Relaxed structures from a DFT study of Cl on O's site in amorphous In2O3

They can include metastable forms and reference structures, such as a clean host or a free molecule. Learned potentials proposed many of the starting structures, and made any amorphous part.

A periodic cell (ClIn72O107, charge +1), relaxed in r2SCAN:
180
Lattice="13.4364 0 0 0 13.4364 0 0 0 13.4364" pbc="T T T"
O 12.634 11.99 0.077
O 1.987 3.745 0.302
O 11.114 3.994 0.255
In 7.357 9.607 0.329
In 2.255 8.982 0.411
O 12.353 1.634 0.461
O 8.445 2.11 0.47
O 6.413 7.616 0.459
In 6.845 3.517 0.621
O 11.068 6.898 0.642
O 0.262 9.426 0.601
O 1.827 6.979 0.839
In 13.276 3.739 1.047
O 8.038 5.294 1.075
O 10.808 10.309 1.16
O 5.484 10.527 1.195
O 9.398 13.023 1.174
In 13.161 7.094 1.393
In 2.715 13.229 1.46
In 3.735 3.856 1.746
In 10.3 5.237 1.681
O 6.782 0.402 1.812
In 10.119 8.424 1.798
O 4.508 5.823 1.98
In 12.82 10.725 1.995
O 8.028 10.418 2.139
O 5.764 3.251 2.335
In 6.54 6.463 2.256
In 8.703 1.257 2.433
O 3.327 1.767 2.355
O 2.963 8.878 2.408
In 12.424 0.856 2.493
O 12.536 5.362 2.54
In 6.421 11.942 2.459
O 1.034 0.132 2.553
In 9.907 11.5 2.625
O 12.058 8.526 2.688
O 13.429 2.736 2.873
O 8.601 7.495 2.886
O 10.598 1.803 3.047
O 2.081 4.591 2.972
In 2.807 6.556 2.983
In 4.743 9.598 3.013
O 11.824 12.333 3.005
O 4.365 12.737 2.967
In 5.315 1.401 3.277
O 9.653 4.66 3.454
O 0.942 7.52 3.466
O 5.866 8.009 3.664
O 0.6 10.967 3.732
In 1.71 1.797 3.76
In 7.764 9.188 4.031
O 9.82 9.851 4.027
O 7.661 2.096 4.072
O 6.163 10.739 4.149
In 0.251 4.545 4.158
O 6.862 5.613 4.191
In 1.719 9.339 4.163
Cl 8.515 12.554 4.243
In 12.476 7.619 4.524
In 10.339 3.139 4.668
In 8.906 6.2 4.74
O 3.582 10.163 4.808
O 0.187 0.898 5.007
O 4.706 2.723 4.962
O 5.907 0.225 5.116
In 6.73 3.731 5.062
O 3.454 6.245 5.098
In 4.552 12.027 5.089
In 13.212 12.334 5.134
O 1.657 3.235 5.383
O 10.808 6.747 5.384
In 5.584 6.782 5.499
O 12.143 3.741 5.624
O 0.052 6.083 5.627
O 7.904 7.923 5.716
In 7.818 0.85 5.83
O 12.678 9.325 5.798
In 10.828 10.243 5.758
O 11.231 12.252 5.781
O 8.778 4.298 5.882
O 9.778 1.667 6.119
In 3.473 4.241 6.082
O 1.864 8.705 6.183
O 3.38 13.301 6.34
O 5.555 4.872 6.508
In 0.013 2.305 6.558
In 4.889 1.306 6.665
In 3.838 9.392 6.848
In 1.552 6.755 6.909
O 6.888 2.39 6.984
In 11.681 5.691 7.033
O 5.086 11.127 7.038
O 4.998 7.782 7.219
O 0.263 11.949 7.215
O 8.364 12.824 7.184
In 10.491 13.434 7.323
In 0.605 9.921 7.438
O 9.857 10.059 7.519
In 9.087 3.076 7.585
In 8.799 8.303 7.652
O 12.235 1.164 7.836
O 4.064 2.814 7.813
O 2.588 5.242 7.857
In 6.886 11.636 8.019
O 10.489 7.052 8.196
O 2.61 10.462 8.236
O 10.747 4.192 8.339
O 13.321 6.152 8.324
O 7.764 6.629 8.271
In 3.536 12.33 8.252
O 0.973 2.802 8.355
In 5.958 3.904 8.351
O 5.398 13.387 8.58
O 7.09 9.546 8.68
O 1.959 7.957 8.763
O 9.705 1.468 8.929
O 12.831 9.454 9.036
In 13.318 13.134 9.025
O 8.019 4.076 9.102
In 6.145 7.546 9.071
O 2.03 0.079 9.167
In 2.744 2.073 9.248
O 11.032 12.338 9.176
In 9.361 5.752 9.336
In 10.958 10.246 9.332
In 0.801 4.546 9.413
O 5.162 5.454 9.522
In 3.278 6.385 9.575
In 11.529 2.537 9.651
In 0.143 7.669 9.931
O 7.765 12.054 9.89
O 4.39 8.151 10.066
O 9.434 9.01 10.13
O 5.923 2.701 10.203
In 2.86 9.561 10.209
In 9.383 13.333 10.259
O 12.857 1.156 10.525
In 5.774 0.545 10.584
O 12.62 4.063 10.608
O 3.79 11.444 10.583
O 2.755 3.627 10.703
O 1.482 6.091 10.685
In 7.763 10.119 10.665
In 8.021 2.997 10.883
O 3.726 1.038 10.987
O 0.469 12.111 10.98
O 6.914 7.287 11.083
O 10.072 3.039 11.247
O 7.8 0.952 11.339
In 5.01 4.322 11.357
O 9.681 6.067 11.416
O 12.173 7.247 11.363
O 1.205 9.053 11.358
In 2.42 12.819 11.38
O 11.307 10.239 11.593
In 10.445 8.21 11.798
O 10.536 0.138 12.04
In 11.648 5.264 11.983
O 3.944 6.031 12.019
O 6.229 9.8 11.981
O 7.05 4.412 12.142
In 5.157 7.79 12.133
In 13.317 10.432 12.117
In 13.034 0.305 12.381
In 2.885 2.372 12.44
O 3.698 9.228 12.502
O 5.759 12.954 12.463
In 4.721 11.136 12.639
O 8.438 11.302 12.595
In 1.955 5.619 12.673
In 7.941 6.403 12.664
O 1.69 0.734 12.927
In 10.487 11.686 13.014
In 10.421 2.089 13.065
O 4.707 3.22 13.194
In 7.691 13.317 13.208
O 13.354 5.438 13.251
O 8.982 8.338 13.272
O 2.85 11.773 13.426

A periodic cell (ClIn72O107, charge +1), relaxed in HSE06:
180
Lattice="13.4364 0 0 0 13.4364 0 0 0 13.4364" pbc="T T T"
O 12.594 12.045 0.051
O 11.076 3.991 0.235
O 1.986 3.756 0.303
In 7.365 9.591 0.333
O 12.328 1.652 0.441
O 8.443 2.107 0.479
O 6.419 7.612 0.465
In 2.26 8.955 0.463
In 6.84 3.503 0.606
O 0.344 9.589 0.604
O 11.061 6.849 0.669
O 1.758 6.986 0.836
In 13.261 3.719 1.052
O 8.012 5.292 1.067
O 10.836 10.303 1.173
O 5.491 10.52 1.21
O 9.378 13 1.174
In 13.139 7.005 1.434
In 2.754 13.256 1.5
In 3.723 3.854 1.733
In 10.233 5.205 1.652
O 6.788 0.379 1.805
In 10.155 8.409 1.784
O 4.497 5.819 1.971
In 12.845 10.791 1.992
O 8.035 10.399 2.138
O 5.737 3.227 2.284
In 6.52 6.454 2.257
In 12.415 0.848 2.448
In 8.699 1.234 2.429
O 3.326 1.767 2.387
O 2.989 8.848 2.439
O 1.033 0.123 2.528
O 12.561 5.29 2.541
In 6.427 11.932 2.458
In 9.906 11.487 2.618
O 12.087 8.462 2.673
O 13.431 2.699 2.867
O 8.644 7.492 2.881
O 10.589 1.782 3.045
O 2.083 4.592 2.969
In 2.822 6.536 3.022
In 4.764 9.585 3.028
O 11.813 12.349 2.976
O 4.386 12.75 2.989
In 5.339 1.409 3.286
O 9.679 4.647 3.449
O 0.971 7.509 3.513
O 5.901 8.007 3.66
In 1.7 1.786 3.759
O 0.572 10.947 3.777
In 7.794 9.172 4.018
O 9.832 9.87 4.045
O 7.63 2.085 4.051
O 6.179 10.731 4.141
In 0.265 4.526 4.167
O 6.879 5.605 4.184
In 1.728 9.337 4.177
Cl 8.524 12.558 4.231
In 12.488 7.614 4.54
In 10.362 3.127 4.656
In 8.929 6.188 4.718
O 3.591 10.169 4.808
O 4.736 2.737 4.965
O 5.912 0.23 5.125
O 0.29 0.869 5.067
In 6.75 3.732 5.08
O 3.543 6.221 5.055
In 4.583 12.024 5.098
In 13.251 12.335 5.186
O 1.676 3.243 5.371
O 10.828 6.71 5.375
In 5.618 6.778 5.505
O 12.163 3.704 5.601
O 0.046 6.066 5.641
O 7.933 7.906 5.702
In 7.818 0.849 5.82
O 12.672 9.296 5.823
In 10.848 10.249 5.764
O 11.269 12.248 5.794
O 8.786 4.284 5.863
O 9.768 1.667 6.104
In 3.489 4.265 6.067
O 1.876 8.696 6.197
O 3.419 13.292 6.353
O 5.579 4.872 6.517
In 0.035 2.309 6.561
In 4.89 1.321 6.65
In 3.852 9.401 6.839
O 6.892 2.384 6.982
In 11.669 5.694 7.046
In 1.487 6.766 6.956
O 5.105 11.129 7.037
O 5.032 7.812 7.202
O 0.276 11.919 7.248
O 8.365 12.82 7.162
In 10.495 0.005 7.31
In 0.616 9.9 7.46
O 9.871 10.026 7.509
In 9.079 3.076 7.567
In 8.786 8.3 7.644
O 12.249 1.155 7.817
O 4.064 2.812 7.804
O 2.604 5.284 7.821
In 6.891 11.655 8.029
O 10.45 7.029 8.183
O 2.637 10.456 8.235
O 0.97 2.834 8.348
O 10.731 4.187 8.319
O 7.742 6.667 8.318
In 3.542 12.333 8.256
In 5.941 3.911 8.355
O 13.301 6.135 8.353
O 5.401 13.367 8.613
O 7.082 9.566 8.707
O 1.919 7.963 8.773
O 9.71 1.468 8.899
O 12.801 9.429 9.017
In 13.322 13.146 9.024
O 8.01 4.072 9.082
In 6.123 7.585 9.092
O 2.035 0.095 9.15
In 2.734 2.083 9.226
O 11.024 12.341 9.16
In 9.335 5.747 9.33
In 10.953 10.262 9.322
In 0.776 4.535 9.461
O 5.125 5.451 9.526
In 11.501 2.545 9.638
In 3.253 6.388 9.562
O 7.819 12.052 9.87
In 0.128 7.68 9.957
O 4.352 8.146 10.079
O 9.432 9.052 10.143
O 5.906 2.731 10.203
In 2.845 9.573 10.212
In 9.387 13.358 10.244
O 12.783 1.14 10.513
In 5.756 0.575 10.593
O 12.572 4.066 10.607
O 3.765 11.436 10.61
O 2.679 3.623 10.673
O 1.477 6.098 10.693
In 7.762 10.154 10.677
In 7.998 3.002 10.865
O 3.721 1.063 10.976
O 0.492 12.143 10.986
O 6.851 7.247 11.106
O 10.036 3.016 11.225
O 7.777 0.966 11.319
O 1.183 9.086 11.332
In 5.022 4.362 11.366
O 9.662 6.071 11.402
O 12.15 7.241 11.369
In 2.438 12.847 11.396
O 11.328 10.241 11.598
In 10.437 8.226 11.772
In 11.629 5.271 11.992
O 3.925 6.034 12.049
O 6.235 9.791 11.991
O 10.453 0.136 12.051
O 7.052 4.402 12.146
In 13.33 10.478 12.121
In 5.13 7.794 12.156
In 13.047 0.336 12.369
In 2.863 2.405 12.408
O 5.796 12.931 12.43
O 3.688 9.237 12.554
In 4.734 11.137 12.645
O 8.444 11.28 12.605
In 1.936 5.623 12.682
In 7.931 6.409 12.659
O 1.66 0.788 12.877
In 10.397 2.09 13.038
In 10.486 11.679 13.012
O 4.684 3.235 13.16
O 13.34 5.396 13.247
In 7.71 13.306 13.183
O 8.998 8.325 13.264
O 2.93 11.901 13.418

A periodic cell (ClIn72O107, charge -1), relaxed in r2SCAN:
180
Lattice="13.4364 0 0 0 13.4364 0 0 0 13.4364" pbc="T T T"
O 12.627 12.057 0.133
O 1.966 3.789 0.249
O 11.094 4.072 0.25
O 12.386 1.717 0.41
O 8.437 2.17 0.394
In 2.206 9.045 0.389
In 7.34 9.66 0.367
O 6.389 7.652 0.493
In 6.841 3.558 0.595
O 0.216 9.494 0.646
O 11.052 7.06 0.667
O 1.797 7.04 0.824
In 13.267 3.803 1.041
O 8.033 5.331 1.064
O 5.454 10.579 1.151
O 9.373 13.091 1.156
In 13.144 7.165 1.39
O 10.683 10.539 1.415
In 2.723 13.28 1.411
O 6.766 0.43 1.741
In 3.715 3.885 1.698
In 10.294 5.357 1.66
In 10.099 8.604 1.929
O 4.483 5.856 1.961
In 12.712 10.795 2.06
O 7.972 10.453 2.224
In 8.725 1.323 2.34
O 3.316 1.827 2.324
O 5.741 3.272 2.272
In 6.527 6.461 2.269
In 12.445 0.904 2.43
O 2.914 8.923 2.391
In 6.38 11.992 2.427
O 1.034 0.164 2.495
O 12.534 5.418 2.527
O 12.085 8.569 2.714
O 10.635 1.905 2.914
O 0.02 2.768 2.85
O 2.057 4.641 2.91
O 8.602 7.488 2.897
O 4.318 12.824 2.921
In 2.808 6.583 3.009
In 4.703 9.598 2.965
In 9.698 11.811 3.014
O 11.798 12.463 3.112
In 5.337 1.424 3.252
O 9.679 4.664 3.407
O 0.955 7.539 3.483
In 1.723 1.785 3.742
O 5.835 8.014 3.676
O 0.551 11.008 3.738
O 7.674 2.039 3.988
O 9.87 9.835 3.966
O 6.011 10.788 4.038
In 0.274 4.558 4.133
In 7.729 9.139 4.053
O 6.845 5.538 4.158
In 1.673 9.385 4.17
In 12.485 7.603 4.527
In 10.366 3.131 4.623
In 8.91 6.139 4.724
O 3.53 10.193 4.814
O 6.067 0.121 5.007
O 0.214 0.89 4.993
O 4.797 2.665 4.955
In 6.807 3.649 5.096
O 3.441 6.218 5.123
In 4.554 12.045 5.065
In 13.07 12.361 5.105
In 8.237 0.198 5.157
O 1.693 3.235 5.345
O 10.816 6.734 5.376
In 5.637 6.758 5.526
O 12.174 3.74 5.576
O 0.071 6.068 5.617
O 7.853 7.726 5.721
O 12.688 9.324 5.774
In 10.784 10.158 5.779
O 11.08 12.202 5.776
O 8.83 4.248 5.852
O 9.82 1.583 5.966
Cl 7.997 10.71 5.953
In 3.528 4.168 6.083
O 1.853 8.695 6.184
O 3.531 13.387 6.346
In 0.016 2.3 6.519
O 5.564 4.867 6.495
In 5.201 1.246 6.663
In 3.824 9.407 6.837
In 1.607 6.726 6.867
O 6.928 2.46 6.999
In 11.688 5.632 7.017
O 5.052 11.141 7.078
O 4.984 7.791 7.223
O 0.191 11.947 7.167
O 8.307 13.137 7.199
In 10.457 0.005 7.347
In 0.576 9.927 7.416
In 9.011 2.884 7.497
In 8.796 8.25 7.646
O 10.116 9.817 7.642
O 12.238 1.142 7.784
O 4.139 2.741 7.756
O 2.612 5.215 7.863
In 6.922 11.707 8.014
O 10.729 4.088 8.247
O 10.479 6.949 8.181
O 2.568 10.483 8.221
In 3.565 12.337 8.223
O 0.978 2.794 8.299
In 5.991 3.913 8.337
O 13.346 6.138 8.301
O 7.751 6.61 8.34
O 5.457 13.365 8.616
O 7.113 9.522 8.735
O 1.978 7.95 8.764
O 9.757 1.448 8.951
In 13.301 13.122 8.991
O 2.023 0.058 9.123
In 2.765 2.053 9.145
O 8.061 4.01 9.08
In 6.141 7.589 9.089
O 12.909 9.492 9.107
O 11.083 12.314 9.192
In 9.367 5.669 9.324
In 0.854 4.534 9.389
O 5.169 5.458 9.51
In 11.009 10.22 9.462
In 11.546 2.554 9.59
In 3.29 6.394 9.567
O 7.942 11.984 9.832
In 0.152 7.657 9.918
O 4.377 8.168 10.086
O 5.932 2.726 10.22
O 9.484 8.979 10.244
In 2.824 9.566 10.187
In 9.456 13.323 10.296
O 12.866 1.17 10.479
In 5.759 0.607 10.587
O 2.71 3.625 10.597
O 12.641 4.075 10.558
O 3.767 11.446 10.562
O 1.488 6.104 10.68
In 7.802 10.094 10.686
O 3.702 1.063 10.932
In 8.045 2.997 10.888
O 0.447 12.132 10.989
O 6.876 7.281 11.114
O 10.103 3.073 11.231
O 7.819 0.94 11.303
In 5.033 4.361 11.344
O 12.165 7.243 11.331
In 2.405 12.842 11.345
O 9.675 6.064 11.43
O 1.207 9.075 11.415
O 11.3 10.256 11.729
In 11.647 5.25 11.928
In 10.478 8.201 11.932
O 3.935 6.044 12.017
O 6.239 9.819 11.984
O 10.588 0.163 12.073
O 7.062 4.436 12.126
In 5.142 7.815 12.162
In 13.317 10.481 12.169
In 13.006 0.33 12.348
In 2.839 2.425 12.357
O 5.739 12.978 12.421
O 3.694 9.248 12.521
In 4.709 11.151 12.598
O 8.427 11.337 12.624
In 1.933 5.684 12.675
In 7.941 6.451 12.676
O 1.68 0.773 12.878
In 10.438 2.148 13.062
O 4.671 3.24 13.138
O 13.324 5.491 13.234
In 10.456 11.741 13.164
In 7.669 13.332 13.183
O 8.957 8.396 13.338
O 2.834 11.809 13.379

A periodic cell (ClIn72O107, charge -1), relaxed in HSE06:
180
Lattice="13.4364 0 0 0 13.4364 0 0 0 13.4364" pbc="T T T"
O 12.596 12.111 0.116
O 1.961 3.796 0.243
O 11.057 4.076 0.228
O 12.362 1.732 0.395
O 8.457 2.165 0.423
In 2.212 9.014 0.442
In 7.35 9.642 0.378
O 6.393 7.653 0.509
In 6.873 3.547 0.605
O 11.049 7.03 0.703
O 0.291 9.633 0.654
O 1.728 7.044 0.81
In 13.257 3.78 1.037
O 8.017 5.34 1.066
O 5.47 10.578 1.162
O 9.363 13.056 1.158
In 13.126 7.089 1.421
O 10.713 10.527 1.422
In 2.765 13.321 1.441
In 10.256 5.336 1.645
O 6.779 0.403 1.716
In 3.707 3.883 1.672
O 4.476 5.851 1.946
In 10.143 8.595 1.937
In 12.732 10.829 2.067
O 5.717 3.248 2.219
O 7.981 10.422 2.232
In 8.732 1.284 2.345
O 3.313 1.839 2.341
In 6.508 6.453 2.275
In 12.448 0.892 2.393
O 2.956 8.88 2.419
In 6.396 11.986 2.424
O 1.044 0.163 2.475
O 12.556 5.359 2.525
O 12.13 8.529 2.705
O 0.022 2.742 2.838
O 10.635 1.864 2.926
O 2.063 4.639 2.906
O 8.66 7.478 2.901
O 4.346 12.861 2.939
In 4.735 9.589 2.977
In 9.71 11.798 3.02
In 2.837 6.555 3.056
O 11.813 12.47 3.107
In 5.364 1.433 3.261
O 9.701 4.637 3.398
O 0.991 7.523 3.526
In 1.718 1.787 3.735
O 5.888 8.023 3.673
O 0.533 10.973 3.781
O 7.636 2.024 3.955
In 7.777 9.111 4.044
O 9.904 9.839 3.98
O 6.009 10.809 4.033
In 0.286 4.543 4.136
O 6.861 5.527 4.149
In 1.698 9.372 4.18
In 12.505 7.601 4.545
In 10.382 3.108 4.614
In 8.934 6.113 4.703
O 3.54 10.195 4.817
O 6.073 0.129 5.036
O 0.292 0.865 5.029
O 4.82 2.679 4.954
In 8.23 0.175 5.138
In 6.816 3.643 5.104
O 3.558 6.195 5.07
In 4.574 12.05 5.07
In 13.097 12.364 5.125
O 1.71 3.243 5.329
O 10.844 6.684 5.35
O 12.187 3.707 5.55
In 5.677 6.752 5.538
O 0.071 6.049 5.63
O 7.883 7.686 5.713
O 8.83 4.225 5.827
O 12.675 9.288 5.814
In 10.797 10.163 5.798
O 11.12 12.191 5.79
O 9.793 1.577 5.952
Cl 7.977 10.646 5.961
In 3.54 4.202 6.069
O 1.861 8.684 6.201
O 3.552 13.38 6.35
In 0.027 2.298 6.508
O 5.588 4.866 6.505
In 5.191 1.261 6.655
In 3.837 9.413 6.829
In 1.516 6.748 6.944
O 6.917 2.463 7.014
In 11.669 5.627 7.021
O 5.055 11.148 7.081
O 5.022 7.825 7.213
O 0.202 11.932 7.183
O 8.325 13.087 7.16
In 10.456 0.009 7.328
In 0.583 9.923 7.428
In 8.997 2.886 7.48
In 8.775 8.25 7.632
O 10.109 9.792 7.641
O 4.124 2.749 7.745
O 12.241 1.131 7.758
O 2.613 5.261 7.831
In 6.921 11.717 8.012
O 10.713 4.08 8.22
O 10.43 6.922 8.151
O 2.587 10.478 8.217
In 3.567 12.342 8.218
O 0.961 2.825 8.275
In 5.968 3.912 8.343
O 13.312 6.133 8.33
O 7.724 6.666 8.399
O 5.455 13.361 8.63
O 1.941 7.954 8.786
O 7.09 9.555 8.781
O 9.748 1.448 8.919
In 13.299 13.135 8.982
O 2.024 0.071 9.103
In 2.74 2.064 9.115
O 8.052 4.02 9.065
In 6.115 7.638 9.124
O 12.882 9.474 9.086
O 11.071 12.318 9.177
In 9.335 5.677 9.32
In 0.817 4.524 9.422
In 11.003 10.237 9.449
O 5.123 5.441 9.516
In 11.514 2.562 9.571
In 3.264 6.389 9.57
O 7.96 12.015 9.815
In 0.141 7.677 9.955
O 4.335 8.162 10.108
O 5.927 2.755 10.226
In 2.808 9.581 10.184
O 9.473 9.039 10.264
In 9.462 13.349 10.284
O 12.795 1.158 10.457
O 12.583 4.086 10.546
In 5.75 0.632 10.584
O 2.59 3.608 10.557
O 3.741 11.439 10.585
O 1.472 6.109 10.687
In 7.801 10.164 10.703
O 3.703 1.089 10.909
In 8.031 2.999 10.864
O 0.467 12.163 10.994
O 6.782 7.184 11.149
O 10.074 3.051 11.209
O 7.81 0.957 11.299
O 12.141 7.245 11.345
In 5.089 4.421 11.372
O 9.657 6.076 11.415
O 1.19 9.11 11.395
In 2.424 12.875 11.354
O 11.325 10.262 11.737
In 11.625 5.261 11.931
In 10.468 8.23 11.911
O 3.909 6.045 12.039
O 6.25 9.799 11.996
O 10.536 0.165 12.077
O 7.091 4.411 12.149
In 5.11 7.818 12.198
In 13.332 10.528 12.177
In 13.011 0.359 12.329
In 2.823 2.461 12.313
O 5.78 12.951 12.374
O 3.687 9.263 12.582
In 4.725 11.153 12.601
O 8.436 11.322 12.63
In 1.909 5.679 12.678
In 7.939 6.463 12.682
O 1.647 0.832 12.816
In 10.421 2.152 13.036
O 4.643 3.265 13.098
O 13.306 5.451 13.226
In 10.461 11.74 13.17
In 7.684 13.32 13.165
O 8.967 8.38 13.329
O 2.922 11.946 13.368
